Relaxed surfaces of RhFe5B2O12 (P21/m)

Miller indices refer to the conventional cell with roughly a = 10.1 Å, b = 8.6 Å, c = 4.5 Å, beta = 90.1°. A slab's termination, or an adsorbate's site, needn't be the most stable one. Unless it was free, the lattice is the bulk crystal's, which may come from another functional.

A (100) slab with O2H added as an adsorbate (B16Fe40HO98Rh8, net moment 3 μB), relaxed in r2SCAN+U with the first 48 atoms held:
163
Lattice="-8.946 0 0 -4.473 -8.5681 0 0 0 33.8421" pbc="T T F"
O -7.705 -3.626 5.958
O -3.237 -3.625 5.957
O -7.713 -0.657 5.96
O -3.245 -0.657 5.959
O -12.191 -6.426 6.467
O -7.718 -6.426 6.467
Fe -6.924 -2.14 6.635
Fe -2.455 -2.14 6.632
Fe -8.757 -8.087 6.878
Fe -4.282 -8.089 6.877
Fe -8.752 -4.76 6.874
Fe -4.281 -4.762 6.874
O -10.076 -6.428 7.732
O -5.603 -6.427 7.733
O -9.888 -3.333 7.739
O -5.416 -3.332 7.741
O -5.419 -0.954 7.738
O -0.946 -0.954 7.736
B -11.519 -6.426 7.757
B -7.046 -6.426 7.757
B -9.264 -2.143 8.427
O -7.829 -2.142 8.425
B -4.791 -2.144 8.429
O -3.356 -2.142 8.425
O -12.139 -7.626 8.493
O -7.665 -7.626 8.492
O -7.667 -5.227 8.492
O -3.194 -5.226 8.492
Fe -6.672 -3.725 9.36
Fe -2.198 -3.725 9.359
Fe -6.67 -0.56 9.359
Fe -2.198 -0.56 9.358
Rh -9.032 -6.427 9.581
Rh -4.559 -6.427 9.582
O -9.866 -2.143 9.802
O -5.393 -2.143 9.803
O -10.154 -7.825 10.349
O -5.681 -7.826 10.348
O -10.155 -5.029 10.347
O -5.682 -5.028 10.347
O -7.72 -3.546 10.922
O -3.247 -3.546 10.921
O -7.72 -0.737 10.92
O -3.247 -0.737 10.92
O -8.043 -6.426 11.437
O -3.57 -6.426 11.437
Rh -8.863 -2.141 11.644
Rh -4.39 -2.142 11.644
Fe -11.192 -7.989 11.917
Fe -6.719 -7.989 11.917
Fe -11.191 -4.862 11.916
Fe -6.718 -4.862 11.916
B -8.663 -6.425 12.806
B -4.19 -6.425 12.806
O -10.215 -3.331 12.808
O -5.742 -3.331 12.808
O -5.744 -0.952 12.807
O -1.271 -0.952 12.807
O -10.09 -6.426 12.864
O -5.617 -6.426 12.864
O -7.84 -2.141 13.45
O -3.367 -2.141 13.45
O -12.476 -7.605 13.499
O -8.003 -7.605 13.499
O -8.005 -5.246 13.498
O -3.532 -5.246 13.498
B -6.388 -2.141 13.477
B -1.915 -2.141 13.477
Fe -8.975 -3.761 14.372
Fe -4.502 -3.761 14.373
Fe -8.976 -0.521 14.373
Fe -4.503 -0.522 14.372
Fe -11.177 -6.425 14.777
Fe -6.704 -6.425 14.777
O -5.823 -2.14 14.85
O -1.35 -2.14 14.849
O -10.107 -7.856 15.332
O -5.634 -7.856 15.331
O -10.109 -4.993 15.332
O -5.635 -4.993 15.331
O -8.008 -3.574 16.009
O -3.535 -3.574 16.01
O -8.008 -0.708 16.01
O -3.534 -0.708 16.009
O -12.29 -6.426 16.495
O -7.821 -6.425 16.492
Fe -6.941 -2.141 16.565
Fe -2.466 -2.14 16.563
Fe -9.139 -8.044 16.968
Fe -4.667 -8.042 16.969
Fe -9.142 -4.804 16.97
Fe -4.669 -4.806 16.969
O -10.114 -3.317 17.839
O -5.639 -3.32 17.842
O -5.641 -0.961 17.839
O -1.169 -0.958 17.84
B -11.728 -6.425 17.869
O -10.274 -6.427 17.9
B -7.255 -6.424 17.864
O -5.804 -6.423 17.891
O -12.374 -7.613 18.537
O -7.898 -7.613 18.535
O -7.901 -5.234 18.533
O -3.431 -5.237 18.535
B -9.455 -2.138 18.531
O -8.028 -2.139 18.476
B -4.982 -2.141 18.531
O -3.555 -2.138 18.476
Fe -6.927 -3.704 19.426
Fe -2.459 -3.701 19.422
Fe -6.92 -0.571 19.422
Fe -2.451 -0.574 19.427
Rh -9.248 -6.421 19.703
Rh -4.785 -6.425 19.7
O -5.604 -2.139 19.899
O -1.132 -2.136 19.898
O -10.389 -7.827 20.43
O -5.933 -7.825 20.43
O -10.392 -5.015 20.406
O -5.93 -5.02 20.425
O -7.965 -3.54 20.996
O -3.501 -3.548 20.987
O -7.953 -0.742 20.986
O -3.494 -0.742 20.994
O -3.774 -6.436 21.53
O -8.248 -6.397 21.575
Rh -9.089 -2.139 21.747
Rh -4.619 -2.146 21.75
Fe -11.452 -8.011 21.983
Fe -6.983 -8.005 21.995
Fe -11.41 -4.835 21.979
Fe -6.98 -4.843 21.99
O -10.434 -3.329 22.806
O -1.513 -0.943 22.85
O -10.282 -6.416 22.926
O -5.811 -6.414 22.919
B -4.375 -6.44 22.899
O -5.978 -3.348 22.855
O -6.001 -0.959 22.872
B -8.85 -6.411 22.957
B -2.121 -2.186 23.534
O -12.714 -7.629 23.6
O -8.239 -7.63 23.605
O -3.719 -5.252 23.575
O -8.067 -2.179 23.589
B -6.617 -2.165 23.579
O -3.573 -2.175 23.589
O -8.216 -5.251 23.703
Fe -4.795 -3.8 24.403
Fe -0.444 -0.488 24.484
Fe -4.912 -0.442 24.464
Fe -9.299 -3.722 24.586
Fe -11.185 -6.375 24.694
Fe -6.69 -6.373 24.725
O -1.468 -2.187 24.84
O -5.942 -2.162 24.892
O -10.388 -4.869 25.345
O -10.43 -7.885 25.382
O -5.972 -7.916 25.371
O -5.777 -4.944 25.375
H -6.664 -2.776 26.172
O -8.49 -2.952 26.324
O -7.297 -3.186 26.855

A (100) slab with O2H added as an adsorbate (B16Fe40HO98Rh8, net moment 3 μB), relaxed in r2SCAN+U with the first 48 atoms held:
163
Lattice="-8.946 0 0 -4.473 -8.5681 0 0 0 33.8421" pbc="T T F"
O -7.705 -3.626 5.958
O -3.237 -3.625 5.957
O -7.713 -0.657 5.96
O -3.245 -0.657 5.959
O -12.191 -6.426 6.467
O -7.718 -6.426 6.467
Fe -6.924 -2.14 6.635
Fe -2.455 -2.14 6.632
Fe -8.757 -8.087 6.878
Fe -4.282 -8.089 6.877
Fe -8.752 -4.76 6.874
Fe -4.281 -4.762 6.874
O -10.076 -6.428 7.732
O -5.603 -6.427 7.733
O -9.888 -3.333 7.739
O -5.416 -3.332 7.741
O -5.419 -0.954 7.738
O -0.946 -0.954 7.736
B -11.519 -6.426 7.757
B -7.046 -6.426 7.757
B -9.264 -2.143 8.427
O -7.829 -2.142 8.425
B -4.791 -2.144 8.429
O -3.356 -2.142 8.425
O -12.139 -7.626 8.493
O -7.665 -7.626 8.492
O -7.667 -5.227 8.492
O -3.194 -5.226 8.492
Fe -6.672 -3.725 9.36
Fe -2.198 -3.725 9.359
Fe -6.67 -0.56 9.359
Fe -2.198 -0.56 9.358
Rh -9.032 -6.427 9.581
Rh -4.559 -6.427 9.582
O -9.866 -2.143 9.802
O -5.393 -2.143 9.803
O -10.154 -7.825 10.349
O -5.681 -7.826 10.348
O -10.155 -5.029 10.347
O -5.682 -5.028 10.347
O -7.72 -3.546 10.922
O -3.247 -3.546 10.921
O -7.72 -0.737 10.92
O -3.247 -0.737 10.92
O -8.043 -6.426 11.437
O -3.57 -6.426 11.437
Rh -8.863 -2.141 11.644
Rh -4.39 -2.142 11.644
Fe -11.192 -7.989 11.917
Fe -6.719 -7.989 11.917
Fe -11.192 -4.862 11.916
Fe -6.718 -4.862 11.916
B -8.663 -6.425 12.806
B -4.19 -6.425 12.806
O -10.215 -3.331 12.808
O -5.742 -3.331 12.808
O -5.744 -0.952 12.808
O -1.271 -0.952 12.807
O -10.09 -6.426 12.864
O -5.617 -6.426 12.864
O -7.84 -2.141 13.45
O -3.367 -2.141 13.45
O -12.476 -7.605 13.499
O -8.003 -7.605 13.499
O -8.005 -5.246 13.498
O -3.532 -5.246 13.498
B -6.388 -2.141 13.477
B -1.915 -2.141 13.477
Fe -8.975 -3.761 14.372
Fe -4.502 -3.761 14.373
Fe -8.975 -0.522 14.372
Fe -4.503 -0.522 14.373
Fe -11.177 -6.426 14.777
Fe -6.704 -6.425 14.776
O -5.823 -2.141 14.85
O -1.35 -2.141 14.849
O -10.109 -7.857 15.332
O -5.636 -7.857 15.33
O -10.109 -4.993 15.331
O -5.636 -4.993 15.331
O -8.008 -3.575 16.009
O -3.536 -3.573 16.011
O -8.008 -0.709 16.01
O -3.535 -0.709 16.009
O -12.292 -6.425 16.493
O -7.823 -6.427 16.491
Fe -6.941 -2.142 16.564
Fe -2.467 -2.141 16.563
Fe -9.14 -8.045 16.969
Fe -4.669 -8.044 16.968
Fe -9.142 -4.806 16.969
Fe -4.669 -4.807 16.97
O -10.113 -3.319 17.839
O -5.638 -3.321 17.846
O -5.64 -0.963 17.842
O -1.169 -0.96 17.841
B -11.729 -6.426 17.867
O -10.276 -6.427 17.896
B -7.256 -6.426 17.863
O -5.806 -6.425 17.889
O -12.375 -7.615 18.534
O -7.899 -7.615 18.534
O -7.901 -5.235 18.533
O -3.431 -5.238 18.536
B -9.454 -2.14 18.532
O -8.027 -2.142 18.474
B -4.98 -2.142 18.536
O -3.554 -2.14 18.479
Fe -6.925 -3.706 19.426
Fe -2.454 -3.703 19.421
Fe -6.922 -0.575 19.418
Fe -2.451 -0.576 19.43
Rh -9.25 -6.423 19.7
Rh -4.787 -6.429 19.698
O -5.601 -2.141 19.906
O -1.129 -2.14 19.898
O -10.393 -7.828 20.421
O -5.935 -7.827 20.432
O -10.394 -5.017 20.41
O -5.924 -5.019 20.423
O -7.959 -3.541 20.997
O -3.478 -3.533 20.999
O -7.968 -0.739 20.976
O -3.493 -0.744 20.998
O -3.784 -6.436 21.527
O -8.249 -6.402 21.56
Rh -9.082 -2.141 21.75
Rh -4.613 -2.145 21.763
Fe -11.458 -8.011 21.97
Fe -6.984 -8.01 22.001
Fe -11.424 -4.837 21.98
Fe -6.973 -4.846 21.989
O -10.406 -3.346 22.847
O -6.005 -0.951 22.847
O -10.292 -6.422 22.906
B -8.856 -6.424 22.937
O -5.824 -6.416 22.921
B -4.389 -6.42 22.896
O -5.977 -3.354 22.866
O -1.506 -0.951 22.856
O -12.714 -7.611 23.607
O -8.25 -7.634 23.59
O -3.744 -5.234 23.557
O -8.065 -2.174 23.588
B -6.607 -2.162 23.589
O -3.548 -2.178 23.608
B -2.105 -2.179 23.558
O -8.236 -5.258 23.68
Fe -9.312 -3.758 24.507
Fe -4.831 -3.772 24.461
Fe -0.433 -0.477 24.481
Fe -4.932 -0.446 24.465
Fe -11.221 -6.385 24.657
Fe -6.692 -6.366 24.741
O -1.41 -2.195 24.855
O -5.918 -2.126 24.869
O -10.474 -4.803 25.258
O -5.993 -7.934 25.365
O -10.418 -7.837 25.38
O -5.719 -5.001 25.411
O -8.178 -3.773 25.93
O -8.593 -2.919 26.947
H -9.213 -3.478 27.442

A (100) slab with O2H added as an adsorbate (B16Fe40HO98Rh8, net moment 1 μB), relaxed in r2SCAN+U with the first 48 atoms held:
163
Lattice="-8.946 0 0 -4.473 -8.5681 0 0 0 33.8421" pbc="T T F"
O -7.705 -3.626 5.958
O -3.237 -3.625 5.957
O -7.713 -0.657 5.96
O -3.245 -0.657 5.959
O -12.191 -6.426 6.467
O -7.718 -6.426 6.467
Fe -6.924 -2.14 6.635
Fe -2.455 -2.14 6.632
Fe -8.757 -8.087 6.878
Fe -4.282 -8.089 6.877
Fe -8.752 -4.76 6.874
Fe -4.281 -4.762 6.874
O -10.076 -6.428 7.732
O -5.603 -6.427 7.733
O -9.888 -3.333 7.739
O -5.416 -3.332 7.741
O -5.419 -0.954 7.738
O -0.946 -0.954 7.736
B -11.519 -6.426 7.757
B -7.046 -6.426 7.757
B -9.264 -2.143 8.427
O -7.829 -2.142 8.425
B -4.791 -2.144 8.429
O -3.356 -2.142 8.425
O -12.139 -7.626 8.493
O -7.665 -7.626 8.492
O -7.667 -5.227 8.492
O -3.194 -5.226 8.492
Fe -6.672 -3.725 9.36
Fe -2.198 -3.725 9.359
Fe -6.67 -0.56 9.359
Fe -2.198 -0.56 9.358
Rh -9.032 -6.427 9.581
Rh -4.559 -6.427 9.582
O -9.866 -2.143 9.802
O -5.393 -2.143 9.803
O -10.154 -7.825 10.349
O -5.681 -7.826 10.348
O -10.155 -5.029 10.347
O -5.682 -5.028 10.347
O -7.72 -3.546 10.922
O -3.247 -3.546 10.921
O -7.72 -0.737 10.92
O -3.247 -0.737 10.92
O -8.043 -6.426 11.437
O -3.57 -6.426 11.437
Rh -8.863 -2.141 11.644
Rh -4.39 -2.142 11.644
Fe -11.192 -7.989 11.917
Fe -6.719 -7.989 11.917
Fe -11.191 -4.862 11.916
Fe -6.718 -4.862 11.916
B -8.663 -6.425 12.806
B -4.19 -6.425 12.806
O -10.215 -3.331 12.808
O -5.742 -3.331 12.808
O -5.744 -0.952 12.807
O -1.271 -0.952 12.807
O -10.09 -6.426 12.864
O -5.617 -6.426 12.864
O -7.84 -2.141 13.45
O -3.367 -2.141 13.45
O -12.476 -7.605 13.499
O -8.003 -7.605 13.499
O -8.004 -5.246 13.498
O -3.531 -5.246 13.498
B -6.388 -2.141 13.477
B -1.915 -2.141 13.477
Fe -8.975 -3.761 14.372
Fe -4.502 -3.761 14.372
Fe -8.975 -0.522 14.372
Fe -4.502 -0.522 14.372
Fe -11.177 -6.426 14.776
Fe -6.704 -6.426 14.776
O -5.823 -2.141 14.849
O -1.349 -2.141 14.849
O -10.107 -7.857 15.331
O -5.635 -7.857 15.331
O -10.108 -4.995 15.331
O -5.634 -4.994 15.331
O -8.008 -3.575 16.009
O -3.535 -3.574 16.009
O -8.008 -0.709 16.009
O -3.535 -0.709 16.009
O -12.291 -6.427 16.494
O -7.819 -6.426 16.494
Fe -6.941 -2.142 16.563
Fe -2.466 -2.142 16.562
Fe -9.14 -8.045 16.968
Fe -4.668 -8.045 16.968
Fe -9.141 -4.808 16.969
Fe -4.668 -4.807 16.968
O -10.113 -3.322 17.837
O -5.641 -3.322 17.839
O -5.643 -0.962 17.837
O -1.169 -0.962 17.837
B -11.728 -6.427 17.867
O -10.275 -6.43 17.896
B -7.255 -6.426 17.867
O -5.802 -6.423 17.896
O -12.375 -7.614 18.537
O -7.898 -7.616 18.535
O -7.902 -5.238 18.537
O -3.426 -5.236 18.534
B -9.458 -2.143 18.532
O -8.03 -2.142 18.478
B -4.982 -2.142 18.527
O -3.556 -2.141 18.475
Fe -6.926 -3.707 19.426
Fe -2.451 -3.707 19.423
Fe -6.928 -0.578 19.424
Fe -2.452 -0.579 19.423
Rh -9.25 -6.428 19.702
Rh -4.778 -6.424 19.702
O -5.6 -2.142 19.894
O -1.141 -2.143 19.894
O -10.395 -7.834 20.428
O -5.915 -7.833 20.42
O -10.389 -5.021 20.42
O -5.923 -5.018 20.433
O -7.96 -3.53 20.995
O -3.479 -3.547 20.999
O -7.965 -0.749 20.992
O -3.479 -0.734 21.001
O -8.241 -6.402 21.548
O -3.77 -6.449 21.545
Rh -4.611 -2.142 21.736
Rh -9.102 -2.141 21.76
Fe -11.463 -8.01 21.981
Fe -6.925 -8.014 21.998
Fe -11.404 -4.835 21.997
Fe -6.991 -4.836 21.987
O -10.275 -6.44 22.926
B -8.841 -6.394 22.921
O -5.804 -6.417 22.926
B -4.37 -6.449 22.918
O -10.442 -3.34 22.889
O -5.973 -3.325 22.869
O -5.97 -0.951 22.855
O -1.496 -0.947 22.89
O -8.05 -2.13 23.537
B -6.647 -2.135 23.489
O -12.697 -7.613 23.649
O -8.188 -7.598 23.583
O -8.235 -5.229 23.648
O -3.733 -5.241 23.571
O -3.62 -2.141 23.581
B -2.147 -2.142 23.578
Fe -4.797 -3.865 24.405
Fe -4.779 -0.425 24.382
Fe -11.189 -6.501 24.711
Fe -6.705 -6.38 24.716
Fe -9.408 -3.78 24.668
Fe -0.43 -0.547 24.668
O -5.947 -2.131 24.897
O -1.62 -2.147 24.898
O -10.335 -7.977 25.371
O -5.982 -7.869 25.415
O -10.502 -5.003 25.425
O -5.874 -4.894 25.38
H -6.541 -2.042 25.66
O -8.364 -2.855 26.206
O -8.315 -1.541 26.192

A (100) slab with O2H added as an adsorbate (B16Fe40HO98Rh8, net moment 1 μB), relaxed in r2SCAN+U with the first 48 atoms held:
163
Lattice="-8.946 0 0 -4.473 -8.5681 0 0 0 33.8421" pbc="T T F"
O -7.705 -3.626 5.958
O -3.237 -3.625 5.957
O -7.713 -0.657 5.96
O -3.245 -0.657 5.959
O -12.191 -6.426 6.467
O -7.718 -6.426 6.467
Fe -6.924 -2.14 6.635
Fe -2.455 -2.14 6.632
Fe -8.757 -8.087 6.878
Fe -4.282 -8.089 6.877
Fe -8.752 -4.76 6.874
Fe -4.281 -4.762 6.874
O -10.076 -6.428 7.732
O -5.603 -6.427 7.733
O -9.888 -3.333 7.739
O -5.416 -3.332 7.741
O -5.419 -0.954 7.738
O -0.946 -0.954 7.736
B -11.519 -6.426 7.757
B -7.046 -6.426 7.757
B -9.264 -2.143 8.427
O -7.829 -2.142 8.425
B -4.791 -2.144 8.429
O -3.356 -2.142 8.425
O -12.139 -7.626 8.493
O -7.665 -7.626 8.492
O -7.667 -5.227 8.492
O -3.194 -5.226 8.492
Fe -6.672 -3.725 9.36
Fe -2.198 -3.725 9.359
Fe -6.67 -0.56 9.359
Fe -2.198 -0.56 9.358
Rh -9.032 -6.427 9.581
Rh -4.559 -6.427 9.582
O -9.866 -2.143 9.802
O -5.393 -2.143 9.803
O -10.154 -7.825 10.349
O -5.681 -7.826 10.348
O -10.155 -5.029 10.347
O -5.682 -5.028 10.347
O -7.72 -3.546 10.922
O -3.247 -3.546 10.921
O -7.72 -0.737 10.92
O -3.247 -0.737 10.92
O -8.043 -6.426 11.437
O -3.57 -6.426 11.437
Rh -8.863 -2.141 11.644
Rh -4.39 -2.142 11.644
Fe -11.192 -7.989 11.917
Fe -6.719 -7.989 11.917
Fe -11.192 -4.862 11.916
Fe -6.718 -4.862 11.916
B -8.663 -6.425 12.806
B -4.19 -6.425 12.806
O -10.215 -3.331 12.807
O -5.742 -3.331 12.807
O -5.744 -0.952 12.807
O -1.271 -0.952 12.807
O -10.09 -6.426 12.864
O -5.617 -6.427 12.864
O -7.84 -2.141 13.45
O -3.367 -2.141 13.45
O -12.476 -7.605 13.499
O -8.002 -7.605 13.499
O -8.004 -5.246 13.498
O -3.531 -5.246 13.497
B -6.388 -2.141 13.477
B -1.915 -2.141 13.477
Fe -8.975 -3.761 14.372
Fe -4.502 -3.761 14.372
Fe -8.976 -0.522 14.372
Fe -4.502 -0.522 14.372
Fe -11.177 -6.426 14.777
Fe -6.704 -6.426 14.777
O -5.823 -2.141 14.849
O -1.349 -2.141 14.849
O -10.107 -7.857 15.331
O -5.635 -7.857 15.332
O -10.108 -4.995 15.332
O -5.634 -4.994 15.331
O -8.008 -3.575 16.009
O -3.535 -3.575 16.009
O -8.008 -0.709 16.009
O -3.535 -0.709 16.008
O -12.292 -6.427 16.494
O -7.819 -6.426 16.494
Fe -6.941 -2.142 16.563
Fe -2.467 -2.142 16.563
Fe -9.14 -8.045 16.968
Fe -4.668 -8.045 16.969
Fe -9.141 -4.807 16.969
Fe -4.667 -4.807 16.968
O -10.113 -3.322 17.839
O -5.641 -3.322 17.837
O -5.643 -0.962 17.835
O -1.169 -0.962 17.837
B -11.727 -6.427 17.867
O -10.275 -6.43 17.896
B -7.255 -6.426 17.867
O -5.802 -6.423 17.896
O -12.374 -7.614 18.537
O -7.898 -7.616 18.535
O -7.902 -5.238 18.537
O -3.426 -5.236 18.535
B -9.458 -2.142 18.533
O -8.03 -2.141 18.478
B -4.982 -2.142 18.526
O -3.556 -2.14 18.474
Fe -6.926 -3.706 19.425
Fe -2.452 -3.707 19.424
Fe -6.926 -0.578 19.424
Fe -2.452 -0.578 19.423
Rh -9.251 -6.428 19.702
Rh -4.777 -6.424 19.702
O -5.6 -2.142 19.891
O -1.14 -2.142 19.896
O -10.395 -7.835 20.431
O -5.915 -7.833 20.42
O -10.39 -5.021 20.42
O -5.923 -5.018 20.431
O -7.962 -3.531 20.992
O -3.48 -3.546 20.999
O -7.962 -0.75 20.993
O -3.479 -0.734 21
O -8.243 -6.404 21.547
O -3.769 -6.448 21.546
Rh -4.611 -2.141 21.735
Rh -9.101 -2.141 21.759
Fe -11.464 -8.011 21.985
Fe -6.926 -8.015 21.998
Fe -11.403 -4.834 21.997
Fe -6.993 -4.838 21.983
O -10.277 -6.44 22.926
B -8.843 -6.397 22.92
O -5.804 -6.414 22.925
B -4.37 -6.449 22.919
O -10.44 -3.338 22.887
O -5.974 -3.327 22.861
O -5.972 -0.954 22.863
O -1.493 -0.945 22.888
O -8.05 -2.135 23.543
B -6.648 -2.14 23.485
O -12.701 -7.612 23.65
O -8.193 -7.602 23.58
O -8.234 -5.231 23.645
O -3.728 -5.241 23.572
O -3.62 -2.138 23.573
B -2.148 -2.141 23.575
Fe -4.794 -3.864 24.397
Fe -4.785 -0.422 24.391
Fe -11.185 -6.491 24.713
Fe -6.711 -6.37 24.713
Fe -9.398 -3.764 24.666
Fe -0.444 -0.53 24.667
O -5.934 -2.143 24.896
O -1.624 -2.143 24.895
O -10.335 -7.968 25.374
O -5.999 -7.861 25.418
O -10.486 -4.994 25.42
O -5.874 -4.888 25.377
H -6.521 -2.143 25.665
O -8.362 -2.806 26.204
O -8.362 -1.49 26.208

A (100) slab with O2H added as an adsorbate (B16Fe40HO98Rh8, net moment 1 μB), relaxed in r2SCAN+U with the first 48 atoms held:
163
Lattice="-8.946 0 0 -4.473 -8.5681 0 0 0 33.8421" pbc="T T F"
O -7.705 -3.626 5.958
O -3.237 -3.625 5.957
O -7.713 -0.657 5.96
O -3.245 -0.657 5.959
O -12.191 -6.426 6.467
O -7.718 -6.426 6.467
Fe -6.924 -2.14 6.635
Fe -2.455 -2.14 6.632
Fe -8.757 -8.087 6.878
Fe -4.282 -8.089 6.877
Fe -8.752 -4.76 6.874
Fe -4.281 -4.762 6.874
O -10.076 -6.428 7.732
O -5.603 -6.427 7.733
O -9.888 -3.333 7.739
O -5.416 -3.332 7.741
O -5.419 -0.954 7.738
O -0.946 -0.954 7.736
B -11.519 -6.426 7.757
B -7.046 -6.426 7.757
B -9.264 -2.143 8.427
O -7.829 -2.142 8.425
B -4.791 -2.144 8.429
O -3.356 -2.142 8.425
O -12.139 -7.626 8.493
O -7.665 -7.626 8.492
O -7.667 -5.227 8.492
O -3.194 -5.226 8.492
Fe -6.672 -3.725 9.36
Fe -2.198 -3.725 9.359
Fe -6.67 -0.56 9.359
Fe -2.198 -0.56 9.358
Rh -9.032 -6.427 9.581
Rh -4.559 -6.427 9.582
O -9.866 -2.143 9.802
O -5.393 -2.143 9.803
O -10.154 -7.825 10.349
O -5.681 -7.826 10.348
O -10.155 -5.029 10.347
O -5.682 -5.028 10.347
O -7.72 -3.546 10.922
O -3.247 -3.546 10.921
O -7.72 -0.737 10.92
O -3.247 -0.737 10.92
O -8.043 -6.426 11.437
O -3.57 -6.426 11.437
Rh -8.863 -2.141 11.644
Rh -4.39 -2.142 11.644
Fe -11.192 -7.989 11.917
Fe -6.719 -7.989 11.917
Fe -11.192 -4.862 11.916
Fe -6.718 -4.862 11.916
B -8.663 -6.425 12.806
B -4.19 -6.425 12.806
O -10.215 -3.331 12.807
O -5.742 -3.331 12.807
O -5.743 -0.952 12.807
O -1.271 -0.952 12.807
O -10.09 -6.426 12.864
O -5.617 -6.426 12.864
O -7.84 -2.141 13.45
O -3.367 -2.141 13.45
O -12.476 -7.605 13.499
O -8.003 -7.605 13.499
O -8.005 -5.246 13.497
O -3.532 -5.246 13.497
B -6.388 -2.141 13.477
B -1.915 -2.141 13.477
Fe -8.975 -3.761 14.371
Fe -4.502 -3.761 14.372
Fe -8.975 -0.522 14.372
Fe -4.502 -0.522 14.372
Fe -11.177 -6.426 14.777
Fe -6.704 -6.425 14.776
O -5.823 -2.141 14.849
O -1.35 -2.141 14.849
O -10.108 -7.858 15.331
O -5.635 -7.857 15.331
O -10.109 -4.993 15.331
O -5.635 -4.993 15.33
O -8.008 -3.574 16.009
O -3.535 -3.574 16.009
O -8.009 -0.71 16.01
O -3.534 -0.709 16.009
O -12.293 -6.427 16.491
O -7.821 -6.425 16.491
Fe -6.94 -2.142 16.563
Fe -2.467 -2.142 16.565
Fe -9.14 -8.045 16.968
Fe -4.669 -8.045 16.968
Fe -9.142 -4.805 16.969
Fe -4.669 -4.806 16.969
O -10.113 -3.321 17.843
O -5.64 -3.322 17.842
O -5.641 -0.963 17.839
O -1.168 -0.962 17.843
B -11.728 -6.426 17.864
O -10.276 -6.426 17.893
B -7.256 -6.425 17.863
O -5.805 -6.425 17.89
O -12.374 -7.615 18.533
O -7.9 -7.613 18.533
O -7.901 -5.235 18.533
O -3.428 -5.237 18.533
B -9.455 -2.143 18.536
O -8.028 -2.142 18.477
B -4.981 -2.143 18.532
O -3.554 -2.141 18.475
Fe -6.927 -3.705 19.428
Fe -2.453 -3.706 19.425
Fe -6.926 -0.58 19.417
Fe -2.451 -0.577 19.424
Rh -9.252 -6.422 19.698
Rh -4.782 -6.426 19.696
O -5.602 -2.141 19.9
O -1.13 -2.142 19.904
O -10.393 -7.831 20.415
O -5.928 -7.827 20.422
O -10.395 -5.019 20.42
O -5.925 -5.021 20.422
O -7.963 -3.541 20.997
O -3.487 -3.537 20.994
O -7.966 -0.745 20.984
O -3.492 -0.74 20.988
O -3.775 -6.431 21.531
O -8.255 -6.411 21.552
Rh -9.088 -2.143 21.762
Rh -4.613 -2.14 21.754
Fe -11.453 -8.008 21.96
Fe -6.977 -8.008 21.986
Fe -11.418 -4.818 21.995
Fe -6.975 -4.844 21.985
O -5.982 -0.935 22.843
O -1.502 -0.941 22.843
O -10.289 -6.421 22.931
B -8.851 -6.428 22.932
O -5.815 -6.414 22.911
B -4.384 -6.405 22.892
O -10.43 -3.343 22.877
O -5.978 -3.339 22.851
O -12.705 -7.604 23.615
O -8.232 -7.632 23.59
O -3.745 -5.225 23.569
B -2.116 -2.16 23.582
O -8.038 -2.138 23.605
B -6.592 -2.136 23.58
O -3.566 -2.148 23.598
O -8.228 -5.257 23.651
Fe -4.848 -3.777 24.456
Fe -4.875 -0.482 24.453
Fe -0.459 -0.467 24.484
Fe -9.213 -3.713 24.574
Fe -11.26 -6.511 24.656
Fe -6.702 -6.376 24.72
O -5.914 -2.127 24.864
O -1.477 -2.121 24.879
O -10.379 -7.893 25.385
O -5.963 -7.888 25.387
O -10.567 -4.927 25.445
O -5.825 -4.95 25.385
O -8.361 -3.668 26.337
H -10.171 -4.951 26.358
O -8.893 -4.349 27.302
